Relaxed structures: NbB2 on BeTe(110)

The contact is strained to fit the semiconductor's face, in one or more orientations, and the learned potential PET-MAD chose the terminations. DFT then relaxed each cell, with the semiconductor's middle held.

A periodic cell with two interfaces (B90Be52Nb54Te57), relaxed in r2SCAN:
253
Lattice="8.0047 5.6602 0 -8.0047 5.6602 0 0.4914 -0.6901 44.1079" pbc="T T T"
Be -2.001 2.83 0
Be 2.001 2.83 0
Te -4.002 4.245 0
Te 0 4.245 0
Te 4.002 4.245 0
Be -2.001 8.49 0
Be 2.001 8.49 0
Te 0 9.905 0
Be 0 0 2.001
Te -2.001 1.415 2.001
Te 2.001 1.415 2.001
Be -4.002 5.66 2.001
Be 0 5.66 2.001
Be 4.002 5.66 2.001
Te -2.001 7.075 2.001
Te 2.001 7.075 2.001
Be -2.001 2.83 4.002
Be 2.001 2.83 4.002
Te -4.002 4.245 4.002
Te 0 4.245 4.002
Te 4.002 4.245 4.002
Be -2.001 8.49 4.002
Be 2.001 8.49 4.002
Te 0 9.905 4.002
Be 0 0 6.003
Te -2.001 1.415 6.003
Te 2.001 1.415 6.003
Be -4.002 5.66 6.003
Be 0 5.66 6.003
Be 4.002 5.66 6.003
Te -2.001 7.075 6.003
Te 2.001 7.075 6.003
Be -2.046 8.576 7.943
Be 2.033 2.777 8.039
Te -4.015 4.155 7.954
Te 0.034 4.193 7.977
Be 1.95 8.51 7.978
Te -0.02 9.928 8.01
Be -1.974 2.796 8.068
Te 3.964 4.306 8.077
Be -4.089 5.735 9.701
Te -2.042 6.95 9.72
Be 0.061 5.785 9.774
Be 0.054 0.093 9.921
Be 3.921 5.894 9.966
Te 2.035 1.462 10.105
Te 1.921 7.299 10.085
Te -1.959 1.428 10.203
Te -0.087 4.735 11.959
Te -3.718 4.154 12.381
Te 3.605 5.279 12.444
Te 0.134 10.432 12.359
Te -2.642 8.056 12.47
Be -1.552 1.496 12.938
Be 1.738 7.723 12.97
Be 0.881 3.009 13.058
Nb -1.375 3.694 14.317
Nb 5.786 4.897 14.334
Nb 1.33 5.536 14.301
Nb 4.017 7.454 14.335
Nb -0.442 8.111 14.341
Nb 0.476 1.073 14.428
Nb 3.135 3.049 14.357
Nb -5.783 4.288 14.378
Nb -3.142 6.133 14.4
B -1.76 1.466 15.093
B 0.885 3.319 15.105
B 1.771 7.742 15.108
B 3.557 5.238 15.236
B -0.896 5.878 15.164
B -5.313 6.492 15.179
B -2.664 8.362 15.211
B -3.57 3.961 15.263
B -0.009 10.227 15.257
B -0.004 4.592 16.037
B 1.793 2.09 16.07
B -2.667 2.692 16.071
B 4.443 3.966 16.069
B -4.462 5.221 16.1
B 7.106 5.858 16.07
B 2.672 6.502 16.057
B -1.778 7.115 16.066
B 0.903 8.98 16.082
Nb -0.447 2.401 16.984
Nb 2.217 4.285 17.001
Nb -2.221 4.91 17.026
Nb -6.658 5.542 17.039
Nb 4.909 6.178 17.005
Nb 0.45 6.799 16.986
Nb -4.004 7.43 17.026
Nb 3.097 8.665 17.021
Nb -1.339 9.309 17.029
B 1.78 2.087 17.906
B -2.667 2.704 17.91
B 4.447 3.967 17.909
B 0.001 4.593 17.89
B -4.45 5.227 17.92
B 7.106 5.858 17.907
B 2.666 6.484 17.904
B -1.774 7.113 17.907
B 0.889 8.992 17.913
B -1.776 1.454 18.806
B 0.88 3.34 18.795
B -3.56 3.961 18.802
B 3.559 5.229 18.795
B -0.88 5.86 18.797
B -5.334 6.489 18.812
B 1.777 7.734 18.809
B -2.674 8.37 18.806
B -0.001 10.256 18.803
Nb 0.442 1.142 19.721
Nb 3.108 3.029 19.72
Nb -1.331 3.655 19.718
Nb -5.779 4.276 19.731
Nb 5.775 4.907 19.728
Nb 1.333 5.533 19.711
Nb -3.114 6.165 19.723
Nb 3.999 7.427 19.722
Nb -0.444 8.057 19.726
B -1.779 1.452 20.615
B 0.89 3.34 20.614
B -3.558 3.969 20.619
B 3.557 5.227 20.616
B -0.891 5.853 20.613
B -5.336 6.484 20.616
B 1.776 7.738 20.616
B -2.673 8.365 20.615
B -0.001 10.261 20.616
B 1.777 2.082 21.518
B -2.667 2.712 21.52
B 4.444 3.968 21.516
B -0.003 4.597 21.518
B -4.447 5.224 21.52
B 7.116 5.857 21.515
B 2.664 6.479 21.515
B -1.782 7.108 21.514
B 0.889 8.999 21.515
Nb -0.445 2.393 22.41
Nb 2.223 4.275 22.407
Nb -2.226 4.913 22.412
Nb -6.669 5.544 22.407
Nb 4.892 6.171 22.41
Nb 0.442 6.797 22.407
Nb -4.006 7.425 22.407
Nb 3.111 8.686 22.41
Nb -1.334 9.313 22.405
B 1.781 2.081 23.337
B -2.667 2.718 23.333
B 4.444 3.963 23.318
B -0.007 4.593 23.329
B -4.452 5.224 23.333
B 7.111 5.854 23.329
B 2.666 6.484 23.332
B -1.779 7.11 23.333
B 0.895 9.006 23.323
B -1.782 1.459 24.229
B 0.886 3.339 24.233
B -3.557 3.968 24.24
B 3.554 5.22 24.222
B -0.889 5.85 24.228
B -5.34 6.481 24.24
B 1.779 7.743 24.224
B -2.673 8.37 24.217
B 0.002 10.259 24.218
Nb 0.446 1.143 25.118
Nb 3.122 3.025 25.126
Nb -1.331 3.655 25.128
Nb -5.786 4.288 25.144
Nb 5.77 4.907 25.104
Nb 1.322 5.529 25.11
Nb -3.124 6.161 25.121
Nb 4.007 7.43 25.116
Nb -0.43 8.06 25.108
B -2.66 8.384 26.047
B -1.79 1.464 26.081
B 0.889 3.343 26.091
B -3.555 3.971 26.099
B 3.554 5.2 26.066
B -0.881 5.84 26.066
B -5.336 6.484 26.098
B 1.776 7.748 26.054
B -0.011 10.251 26.053
B 7.096 5.847 26.867
B 2.65 6.451 26.868
B -1.765 7.118 26.861
B 1.774 2.092 26.958
B -2.676 2.714 27.015
B 4.455 3.969 26.996
B 0.031 4.598 27.017
B -4.451 5.224 27.033
B 0.883 9.005 26.994
Nb -0.465 2.369 27.739
Nb 3.094 8.639 27.743
Nb 2.246 4.296 27.778
Nb -2.198 4.952 27.759
Nb -6.717 5.575 27.832
Nb 4.861 6.174 27.766
Nb 0.457 6.804 27.783
Nb -3.943 7.421 27.793
Nb -1.332 9.303 27.763
Be -4.429 5.09 29.04
Te 6.962 5.851 29.676
Te -1.64 7.117 29.728
Te 2.65 6.546 29.767
Te 2.497 1.29 30.051
Te -3.511 3.62 31.931
Te 0.47 3.688 31.992
Te 4.488 3.717 32.094
Te 0.537 9.235 32.062
Be 2.52 7.884 32.215
Be -1.536 8.01 32.268
Be 2.492 2.4 32.383
Be -1.498 2.476 32.507
Be -3.516 4.962 34.033
Be 0.478 4.996 34.068
Be 4.489 4.978 34.13
Te -5.514 6.383 34.112
Te -1.529 6.391 34.076
Te 2.499 6.385 34.107
Te 6.51 6.378 34.118
Be 0.515 10.594 34.073
Be 2.494 2.147 36.11
Be -1.502 2.153 36.113
Te -3.511 3.564 36.08
Te 0.494 3.572 36.092
Te 4.496 3.558 36.124
Be -1.515 7.8 36.095
Be 2.489 7.811 36.1
Te 0.487 9.219 36.109
Be -3.511 4.97 38.104
Be 0.491 4.97 38.104
Be 4.494 4.97 38.104
Te -5.512 6.385 38.104
Te -1.51 6.385 38.104
Te 2.493 6.385 38.104
Te 6.495 6.385 38.104
Be 0.491 10.63 38.104
Be -1.51 2.14 40.105
Be 2.493 2.14 40.105
Te -3.511 3.555 40.105
Te 0.491 3.555 40.105
Te 4.494 3.555 40.105
Be -1.51 7.8 40.105
Be 2.493 7.8 40.105
Te 0.491 9.215 40.105
Be -3.511 4.97 42.107
Be 0.491 4.97 42.107
Be 4.494 4.97 42.107
Te -5.512 6.385 42.107
Te -1.51 6.385 42.107
Te 2.493 6.385 42.107
Te 6.495 6.385 42.107
Be 0.491 10.63 42.107

A periodic cell with two interfaces (B64Be34Nb39Te42), relaxed in r2SCAN:
179
Lattice="0 5.6602 0 -12.0071 0 0 -2.0508 1.122 44.7207" pbc="T T T"
Be -10.006 2.83 0
Be -6.003 2.83 0
Be -2.001 2.83 0
Te -8.005 4.245 0
Te -4.002 4.245 0
Te 0 4.245 0
Te -10.006 1.415 2.001
Te -6.003 1.415 2.001
Te -2.001 1.415 2.001
Be -12.007 5.66 2.001
Be -8.005 5.66 2.001
Be -4.002 5.66 2.001
Be -10.006 2.83 4.002
Be -6.003 2.83 4.002
Be -2.001 2.83 4.002
Te -12.007 4.245 4.002
Te -8.005 4.245 4.002
Te -4.002 4.245 4.002
Te -10.006 1.415 6.003
Te -6.003 1.415 6.003
Te -2.001 1.415 6.003
Be -12.007 5.66 6.003
Be -8.005 5.66 6.003
Be -4.002 5.66 6.003
Be -6.008 2.811 8.048
Te -12.01 4.226 7.996
Te -8.009 4.225 7.994
Te -4.007 4.23 7.996
Be -10.009 2.804 8.053
Be -2.005 2.811 8.052
Be -12.013 0.376 9.535
Be -8.012 0.373 9.532
Be -4.009 0.386 9.529
Te -10.01 1.5 10.133
Te -6.015 1.511 10.126
Te -2.005 1.512 10.134
Te -4.174 1.302 13.732
Te -7.321 4.903 13.718
Te -1.038 4.903 13.722
Te -10.194 2.01 14.207
Nb -4.174 3.011 15.884
Nb -7.304 3.094 15.854
Nb -1.05 3.095 15.855
Nb -11.616 5.931 15.924
Nb -8.741 5.932 15.925
Nb -5.697 5.867 15.873
Nb -2.652 5.869 15.881
B -5.699 2.099 17.329
B -2.654 2.101 17.331
B -5.694 4.008 17.347
B -2.656 4.01 17.348
B -7.2 1.18 17.385
B -4.175 1.2 17.387
B -1.15 1.182 17.384
B -11.641 2.117 17.417
B -8.717 2.119 17.416
B -11.632 3.983 17.361
B -8.725 3.985 17.361
B -10.178 4.918 17.401
B -7.203 4.893 17.412
B -4.176 4.918 17.36
B -1.148 4.893 17.415
B -10.178 1.209 17.483
Nb -7.175 3.049 19.046
Nb -1.174 3.049 19.038
Nb -4.174 3.055 19.024
Nb -5.681 5.88 19.034
Nb -2.669 5.885 19.034
Nb -10.178 3.078 19.109
Nb -11.693 5.869 19.086
Nb -8.665 5.868 19.089
B -10.179 1.175 20.71
B -7.171 1.183 20.694
B -4.176 1.185 20.703
B -1.181 1.184 20.689
B -11.686 2.082 20.701
B -8.672 2.082 20.708
B -5.673 2.089 20.68
B -2.678 2.09 20.679
B -11.687 4.021 20.704
B -8.669 4.022 20.704
B -5.674 4.017 20.689
B -2.679 4.02 20.685
B -10.179 4.933 20.711
B -7.169 4.919 20.703
B -4.175 4.926 20.694
B -1.183 4.921 20.704
Nb -10.181 3.056 22.339
Nb -4.179 3.062 22.34
Nb -1.174 3.057 22.349
Nb -7.174 3.054 22.358
Nb -11.688 5.884 22.359
Nb -8.67 5.886 22.369
Nb -5.665 5.874 22.367
Nb -2.688 5.876 22.369
B -10.176 1.188 24.009
B -7.176 1.181 24.014
B -4.178 1.188 24.002
B -1.17 1.194 23.991
B -11.679 2.1 23.998
B -8.676 2.093 24.009
B -5.68 2.089 23.999
B -2.674 2.1 23.998
B -11.676 4.012 24.002
B -8.677 4.002 24.011
B -5.678 4.006 24.003
B -2.675 4.015 23.992
B -10.176 4.911 24.002
B -7.178 4.909 24.006
B -4.178 4.921 24.012
B -1.172 4.923 24.005
Nb -10.171 3.043 25.64
Nb -7.179 3.025 25.643
Nb -4.176 3.057 25.615
Nb -1.174 3.075 25.61
Nb -11.675 5.898 25.618
Nb -8.685 5.872 25.63
Nb -5.674 5.864 25.637
Nb -2.676 5.906 25.625
B -13.179 1.207 27.279
B -10.178 1.168 27.317
B -4.165 1.188 27.307
B -11.68 2.09 27.288
B -5.678 2.066 27.288
B -2.667 2.098 27.287
B -11.693 4.03 27.298
B -8.674 4.01 27.31
B -5.673 3.998 27.313
B -2.664 4.057 27.267
B -13.184 4.945 27.297
B -10.17 4.895 27.291
B -7.186 4.897 27.322
B -4.182 4.926 27.304
B -7.176 1.148 27.356
B -8.663 2.047 27.354
Nb -10.182 3.033 28.766
Nb -4.139 3.069 28.779
Nb -11.676 5.901 28.819
Nb -5.698 5.877 28.849
Nb -2.632 5.897 28.85
Nb -7.149 3.035 28.886
Nb -13.209 3.073 28.857
Nb -8.707 5.779 28.934
Be -8.744 3.066 30.736
Te -5.393 1.954 30.949
Te -13.046 1.361 30.976
Te -2.82 4.201 30.975
Te -10.602 4.601 31.082
Te -7.133 4.901 31.113
Te -12.059 2.628 34.611
Te -8.062 2.585 34.562
Te -4.051 2.616 34.623
Be -10.068 1.479 35.193
Be -6.052 1.473 35.186
Be -2.048 1.49 35.206
Be -12.054 3.928 36.687
Be -8.059 3.915 36.66
Be -4.05 3.927 36.689
Te -10.053 5.338 36.727
Te -6.06 5.333 36.724
Te -2.048 5.341 36.731
Be -10.056 1.122 38.717
Be -6.053 1.122 38.717
Be -2.051 1.122 38.717
Te -12.057 2.537 38.717
Te -8.054 2.537 38.717
Te -4.052 2.537 38.717
Be -12.057 3.952 40.718
Be -8.054 3.952 40.718
Be -4.052 3.952 40.718
Te -10.056 5.367 40.718
Te -6.053 5.367 40.718
Te -2.051 5.367 40.718
Be -10.056 1.122 42.72
Be -6.053 1.122 42.72
Be -2.051 1.122 42.72
Te -12.057 2.537 42.72
Te -8.054 2.537 42.72
Te -4.052 2.537 42.72

A periodic cell with two interfaces (B88Be52Nb55Te59), relaxed in r2SCAN:
254
Lattice="8.0047 0 0 0 11.3204 0 0.3378 -1.0446 45.7619" pbc="T T T"
Be 2.001 2.83 0
Be 6.003 2.83 0
Te 0 4.245 0
Te 4.002 4.245 0
Be 2.001 8.49 0
Be 6.003 8.49 0
Te 0 9.905 0
Te 4.002 9.905 0
Be 4.002 0 2.001
Be 8.005 0 2.001
Te 2.001 1.415 2.001
Te 6.003 1.415 2.001
Be 4.002 5.66 2.001
Be 8.005 5.66 2.001
Te 2.001 7.075 2.001
Te 6.003 7.075 2.001
Be 2.001 2.83 4.002
Be 6.004 2.83 4.002
Te 4.002 4.245 4.002
Te 8.005 4.245 4.002
Be 2.001 8.49 4.002
Be 6.004 8.49 4.002
Te 4.002 9.905 4.002
Te 8.005 9.905 4.002
Be 4.002 0 6.003
Be 8.005 0 6.003
Te 2.001 1.415 6.003
Te 6.004 1.415 6.003
Be 4.002 5.66 6.003
Be 8.005 5.66 6.003
Te 2.001 7.075 6.003
Te 6.004 7.075 6.003
Be 2.001 8.496 7.919
Te 8.017 9.86 7.928
Be 5.998 2.815 8.011
Be 1.983 2.857 8.043
Be 6.018 8.503 8
Te 3.996 9.877 7.981
Te 3.999 4.271 8.116
Te 7.997 4.261 8.056
Be 7.957 -0.074 9.858
Be 3.988 0.026 9.897
Te 6.044 1.285 9.856
Be 0.129 5.819 9.939
Be 3.952 5.989 9.898
Te 1.921 1.337 10.041
Te 1.97 7.337 9.97
Te 6.08 7.178 10.086
Te 0.464 4.7 12.343
Te 7.645 10.053 12.284
Te 3.706 10.337 12.325
Be 1.947 1.808 12.463
Te 4.611 2.587 12.46
Te 3.823 5.912 12.494
Be 6.109 8.006 12.511
Nb 3.369 1.039 14.489
Nb 1.911 6.157 14.541
Nb 5.575 10.293 14.48
Nb 0.437 0.034 14.579
Nb 6.246 2.085 14.624
Nb 1.147 3.1 14.61
Nb 7.012 5.181 14.612
Nb 4.825 7.222 14.629
Nb 7.727 8.293 14.58
Nb 2.634 9.276 14.623
Nb 4.098 4.152 14.683
B 2.153 -0.321 16.123
B 6.758 0.35 16.127
B 5.066 0.699 16.107
B 1.67 1.382 16.132
B 7.986 1.741 16.149
B 2.869 2.757 16.139
B 7.478 3.45 16.148
B 0.197 6.537 16.127
B 1.421 7.906 16.125
B 6.034 8.616 16.139
B 4.342 8.963 16.137
B 0.931 9.627 16.14
B 7.251 9.977 16.145
B 3.849 10.651 16.121
B 4.563 2.393 16.175
B 5.791 3.797 16.166
B 2.366 4.477 16.156
B 0.682 4.84 16.165
B 5.291 5.517 16.178
B 3.594 5.878 16.186
B 6.521 6.907 16.156
B 3.107 7.568 16.154
Nb 0.456 0.02 17.842
Nb 3.363 1.04 17.827
Nb 6.27 2.076 17.835
Nb 1.176 3.113 17.839
Nb 4.08 4.135 17.835
Nb 7.728 8.257 17.848
Nb 2.629 9.281 17.843
Nb 5.544 10.327 17.838
Nb 6.989 5.167 17.861
Nb 1.896 6.198 17.851
Nb 4.812 7.243 17.855
B 2.145 -0.321 19.495
B 6.759 0.365 19.488
B 5.056 0.712 19.483
B 1.662 1.392 19.482
B 7.969 1.737 19.495
B 4.572 2.424 19.494
B 2.873 2.767 19.488
B 7.48 3.45 19.491
B 5.779 3.798 19.495
B 2.389 4.479 19.497
B 0.688 4.827 19.5
B 5.296 5.508 19.497
B 3.598 5.854 19.498
B 0.205 6.544 19.496
B 6.51 6.888 19.494
B 3.119 7.571 19.497
B 1.417 7.918 19.492
B 6.031 8.6 19.497
B 4.326 8.946 19.492
B 0.936 9.63 19.496
B 7.24 9.972 19.486
B 3.844 10.655 19.488
Nb 0.45 0.022 21.165
Nb 3.357 1.054 21.157
Nb 6.271 2.082 21.16
Nb 1.173 3.111 21.166
Nb 4.083 4.143 21.178
Nb 6.996 5.174 21.175
Nb 1.9 6.194 21.169
Nb 4.814 7.225 21.176
Nb 7.728 8.26 21.168
Nb 2.631 9.279 21.168
Nb 5.54 10.317 21.151
B 2.144 -0.324 22.834
B 6.754 0.362 22.827
B 5.055 0.71 22.823
B 1.661 1.393 22.821
B 7.966 1.744 22.83
B 4.571 2.426 22.828
B 2.87 2.775 22.832
B 7.482 3.457 22.833
B 5.784 3.802 22.841
B 2.387 4.489 22.843
B 0.689 4.832 22.848
B 5.302 5.513 22.846
B 3.597 5.861 22.849
B 0.209 6.542 22.849
B 6.513 6.888 22.843
B 3.118 7.568 22.847
B 1.42 7.913 22.845
B 6.033 8.597 22.843
B 4.33 8.943 22.847
B 0.934 9.62 22.848
B 7.238 9.969 22.833
B 3.845 10.652 22.832
Nb 0.449 0.021 24.465
Nb 3.358 1.062 24.461
Nb 6.264 2.077 24.462
Nb 1.17 3.111 24.481
Nb 4.083 4.157 24.496
Nb 7.006 5.184 24.499
Nb 1.9 6.209 24.51
Nb 4.819 7.218 24.521
Nb 7.73 8.246 24.502
Nb 2.634 9.285 24.504
Nb 5.538 10.306 24.478
B 5.063 0.721 26.115
B 1.635 1.376 26.146
B 4.56 2.436 26.145
B 2.136 -0.316 26.165
B 6.763 0.355 26.151
B 7.967 1.725 26.156
B 2.866 2.784 26.165
B 7.476 3.449 26.165
B 5.789 3.804 26.162
B 2.37 4.481 26.189
B 0.683 4.832 26.228
B 5.3 5.508 26.224
B 3.609 5.864 26.235
B 0.221 6.545 26.248
B 6.533 6.886 26.203
B 3.122 7.567 26.204
B 1.435 7.932 26.229
B 6.028 8.59 26.19
B 4.335 8.94 26.209
B 0.938 9.633 26.22
B 7.255 9.98 26.184
B 3.833 10.645 26.162
Nb 3.347 1.029 27.625
Nb 6.258 2.081 27.639
Nb 1.171 3.093 27.704
Nb 7.698 8.251 27.742
Nb 5.575 10.377 27.69
Nb 0.457 0.031 27.825
Nb 4.073 4.107 27.772
Nb 6.942 5.14 27.822
Nb 1.97 6.204 27.84
Nb 4.849 7.251 27.82
Nb 2.646 9.305 27.802
Be 4.906 1.011 29.608
Be 5.484 8.791 29.678
Te 2.152 4.249 29.945
Te 2.375 0.046 29.981
Te 5.877 3.465 29.976
Te 3.033 7.679 30.027
Te 6.949 6.897 30.068
Te 6.578 -0.522 30.355
Te 0.323 3.291 33.597
Te 4.322 3.296 33.617
Te 0.361 8.956 33.603
Te 4.36 8.972 33.618
Be 2.323 2.166 34.223
Be 6.327 2.166 34.22
Be 2.36 7.829 34.218
Be 6.361 7.829 34.212
Be 0.335 4.595 35.691
Be 4.337 4.597 35.703
Be 0.345 10.253 35.698
Be 4.348 10.264 35.707
Te 2.339 0.36 35.759
Te 6.348 0.359 35.757
Te 2.34 6.02 35.751
Te 6.342 6.02 35.751
Te 0.339 3.209 37.743
Te 4.344 3.21 37.747
Te 0.337 8.866 37.745
Te 4.339 8.87 37.745
Be 2.341 1.786 37.772
Be 6.345 1.784 37.772
Be 2.337 7.442 37.769
Be 6.34 7.443 37.769
Te 2.339 0.37 39.758
Te 6.341 0.37 39.758
Be 0.338 4.616 39.758
Be 4.34 4.616 39.758
Te 2.339 6.031 39.758
Te 6.341 6.031 39.758
Be 0.338 10.276 39.758
Be 4.34 10.276 39.758
Be 2.339 1.786 41.759
Be 6.341 1.786 41.759
Te 0.338 3.201 41.759
Te 4.34 3.201 41.759
Be 2.339 7.446 41.759
Be 6.341 7.446 41.759
Te 0.338 8.861 41.759
Te 4.34 8.861 41.759
Te 2.339 0.37 43.761
Te 6.341 0.37 43.761
Be 0.338 4.616 43.761
Be 4.34 4.616 43.761
Te 2.339 6.031 43.761
Te 6.341 6.031 43.761
Be 0.338 10.276 43.761
Be 4.34 10.276 43.761

A periodic cell with two interfaces (B90Be53Nb54Te59), relaxed in r2SCAN:
256
Lattice="4.0024 5.6602 0 -12.0071 5.6602 0 1.6692 0.8011 47.3488" pbc="T T T"
Be -6.003 2.83 0
Be -2.001 2.83 0
Be 2.001 2.83 0
Te -8.005 4.245 0
Te -4.002 4.245 0
Te 0 4.245 0
Be -6.003 8.49 0
Te -8.005 9.905 0
Te -2.001 1.415 2.001
Be -8.005 5.66 2.001
Be -4.002 5.66 2.001
Be 0 5.66 2.001
Be 4.002 5.66 2.001
Te -10.006 7.075 2.001
Te -6.003 7.075 2.001
Te -2.001 7.075 2.001
Be -2.001 2.83 4.002
Be 2.001 2.83 4.002
Te -8.005 4.245 4.002
Te -4.002 4.245 4.002
Te 0 4.245 4.002
Be -6.003 8.49 4.002
Be -2.001 8.49 4.002
Te -8.005 9.905 4.002
Te -2.001 1.415 6.003
Be -8.005 5.66 6.003
Be -4.002 5.66 6.003
Be 0 5.66 6.003
Be 4.002 5.66 6.003
Te -10.006 7.075 6.003
Te -6.003 7.075 6.003
Te -2.001 7.075 6.003
Be -2.002 2.801 8.045
Te -8.003 4.226 7.997
Te -4.003 4.214 7.991
Te -0.002 4.222 8
Be -6 8.47 8.039
Te -8.003 9.885 7.998
Be 2.001 2.803 8.059
Be -2.006 8.459 8.058
Be 0.002 0.374 9.539
Be -4 6.023 9.52
Be -8.004 6.025 9.551
Be -0.007 6.01 9.568
Te -2.007 1.501 10.126
Te -5.993 7.161 10.109
Te -10.003 7.162 10.157
Te -2.011 7.152 10.15
Te -0.356 4.363 13.248
Te -7.311 4.967 13.403
Te -0.292 0.667 13.735
Te -4.02 2.624 13.758
Te -6.754 8.743 13.774
Be -5.312 5.791 14.41
Be 1.414 5.111 14.454
Be -2.993 6.832 14.499
Nb 0.491 2.826 15.627
Nb -6.164 10.961 15.641
Nb -6.167 3.469 15.668
Nb -3.466 4.683 15.729
Nb -0.792 6 15.652
Nb -7.49 6.672 15.719
Nb -2.169 1.632 15.766
Nb -4.842 7.927 15.754
Nb -8.721 9.756 15.759
B -1.466 3.788 16.527
B 1.223 5.036 16.454
B -5.476 5.693 16.473
B -2.812 6.929 16.491
B -9.5 7.589 16.493
B -0.121 0.625 16.609
B -4.163 2.528 16.617
B -8.162 4.425 16.563
B -6.804 8.81 16.659
B 1.212 1.262 17.408
B -2.806 3.159 17.442
B -0.124 4.414 17.372
B -6.811 5.062 17.391
B 2.527 5.67 17.422
B -4.148 6.306 17.402
B -1.492 7.556 17.42
B -8.163 8.188 17.458
B -5.479 9.47 17.466
Nb 1.859 3.485 18.322
Nb -4.828 4.127 18.343
Nb -2.131 5.357 18.328
Nb -8.818 6.001 18.348
Nb -0.793 2.211 18.354
Nb 0.528 6.6 18.354
Nb -6.141 7.223 18.364
Nb -3.472 8.512 18.359
Nb -7.482 10.403 18.387
B -2.81 3.164 19.247
B -0.139 4.414 19.232
B -6.813 5.048 19.25
B -4.142 6.305 19.236
B -1.479 7.56 19.244
B 1.201 1.279 19.256
B 2.525 5.668 19.251
B -8.15 8.187 19.267
B -5.476 9.452 19.274
B -1.476 3.794 20.133
B 1.19 5.036 20.141
B -5.481 5.673 20.144
B 3.866 6.308 20.145
B -2.81 6.933 20.138
B -0.141 8.188 20.129
B -9.482 7.565 20.155
B -6.812 8.819 20.159
B -4.142 10.084 20.153
Nb 0.529 2.843 21.047
Nb -3.482 4.753 21.039
Nb -0.814 5.998 21.042
Nb 1.87 7.224 21.037
Nb -2.142 9.13 21.043
Nb 3.194 4.11 21.057
Nb -7.485 6.618 21.061
Nb -4.808 7.865 21.056
Nb -6.137 11.031 21.061
B -1.473 3.78 21.926
B 1.193 5.044 21.938
B -5.481 5.675 21.942
B 3.868 6.3 21.945
B -2.809 6.935 21.938
B -0.139 8.197 21.927
B -9.478 7.566 21.955
B -6.81 8.822 21.953
B -4.143 10.074 21.953
B -2.807 3.159 22.821
B -0.142 4.416 22.826
B -6.814 5.047 22.847
B 2.532 5.674 22.835
B -4.147 6.306 22.837
B -1.472 7.56 22.824
B 1.198 1.272 22.85
B -8.145 8.194 22.856
B -5.475 9.444 22.852
Nb -0.8 2.219 23.721
Nb 1.861 3.471 23.739
Nb -4.81 4.098 23.724
Nb -2.144 5.358 23.712
Nb -8.81 5.989 23.739
Nb 0.53 6.62 23.712
Nb -6.147 7.248 23.747
Nb -3.473 8.51 23.732
Nb -7.472 10.387 23.745
B -2.806 3.157 24.61
B -0.139 4.415 24.618
B -6.816 5.041 24.65
B 2.535 5.675 24.631
B -4.146 6.303 24.631
B -1.472 7.562 24.616
B 1.201 1.276 24.651
B -8.143 8.184 24.659
B -5.476 9.453 24.656
B -1.472 3.787 25.507
B 1.199 5.05 25.505
B -5.48 5.669 25.527
B 3.867 6.31 25.53
B -2.81 6.925 25.503
B -0.14 8.19 25.506
B -9.477 7.566 25.559
B -6.809 8.819 25.564
B -4.144 10.072 25.559
Nb 0.528 2.866 26.43
Nb 3.193 4.074 26.446
Nb -3.458 4.703 26.402
Nb -0.805 5.988 26.386
Nb 1.846 7.274 26.406
Nb -4.803 7.899 26.44
Nb -2.141 9.109 26.432
Nb -7.486 6.611 26.474
Nb -6.135 11.03 26.478
B 1.18 5.059 27.311
B -5.469 5.656 27.323
B 3.857 6.322 27.325
B -2.79 6.915 27.308
B -0.127 8.175 27.348
B -1.485 3.803 27.351
B -9.486 7.592 27.426
B -6.809 8.818 27.393
B -4.132 10.045 27.426
B -4.101 6.28 28.15
B -2.808 3.16 28.247
B -0.148 4.439 28.17
B 2.49 5.694 28.153
B -1.463 7.537 28.169
B 1.18 1.299 28.261
B -6.793 5.019 28.259
B -8.144 8.2 28.329
B -5.474 9.435 28.329
Nb -0.834 2.183 29.028
Nb -4.78 4.127 29.029
Nb -6.083 7.174 29.009
Nb -7.534 10.462 29.013
Nb -2.12 5.41 29.085
Nb 0.513 6.575 29.088
Nb 1.813 3.551 29.213
Nb -8.81 5.987 29.229
Nb -3.421 8.42 29.21
Be -7.834 8.321 30.342
Be -5.783 9.314 30.337
Te -0.494 4.054 31.078
Te 2.735 5.887 31.058
Te -4.335 6.088 31.054
Te -1.108 7.922 31.088
Te -4.023 10.055 31.54
Te -9.591 7.579 31.554
Te -2.338 5.145 35.189
Te 1.66 5.139 35.201
Te -6.335 5.154 35.212
Te -6.346 10.802 35.189
Be -4.337 4.024 35.817
Be -0.341 4.017 35.815
Be 3.663 4.013 35.808
Be -4.341 9.685 35.809
Be -10.344 6.446 37.277
Be 1.664 6.446 37.284
Be -6.336 6.453 37.293
Be -2.337 6.451 37.278
Te -0.337 2.206 37.353
Te -8.342 7.866 37.353
Te -4.336 7.873 37.35
Te -0.334 7.868 37.351
Te -6.336 5.059 39.335
Te -2.336 5.059 39.328
Te 1.667 5.057 39.332
Te -6.336 10.718 39.33
Be -4.338 3.635 39.358
Be -0.336 3.635 39.358
Be -8.34 9.295 39.358
Be -4.336 9.296 39.358
Te -0.332 2.216 41.345
Be -10.338 6.461 41.345
Be -6.335 6.461 41.345
Be -2.333 6.461 41.345
Be 1.669 6.461 41.345
Te -8.337 7.876 41.345
Te -4.334 7.876 41.345
Te -0.332 7.876 41.345
Be -4.334 3.631 43.346
Be -0.332 3.631 43.346
Te -6.335 5.046 43.346
Te -2.333 5.046 43.346
Te 1.669 5.046 43.346
Be -8.337 9.291 43.346
Be -4.334 9.291 43.346
Te -6.335 10.706 43.346
Te -0.332 2.216 45.348
Be -10.338 6.461 45.348
Be -6.335 6.461 45.348
Be -2.333 6.461 45.348
Be 1.669 6.461 45.348
Te -8.337 7.876 45.348
Te -4.334 7.876 45.348
Te -0.332 7.876 45.348
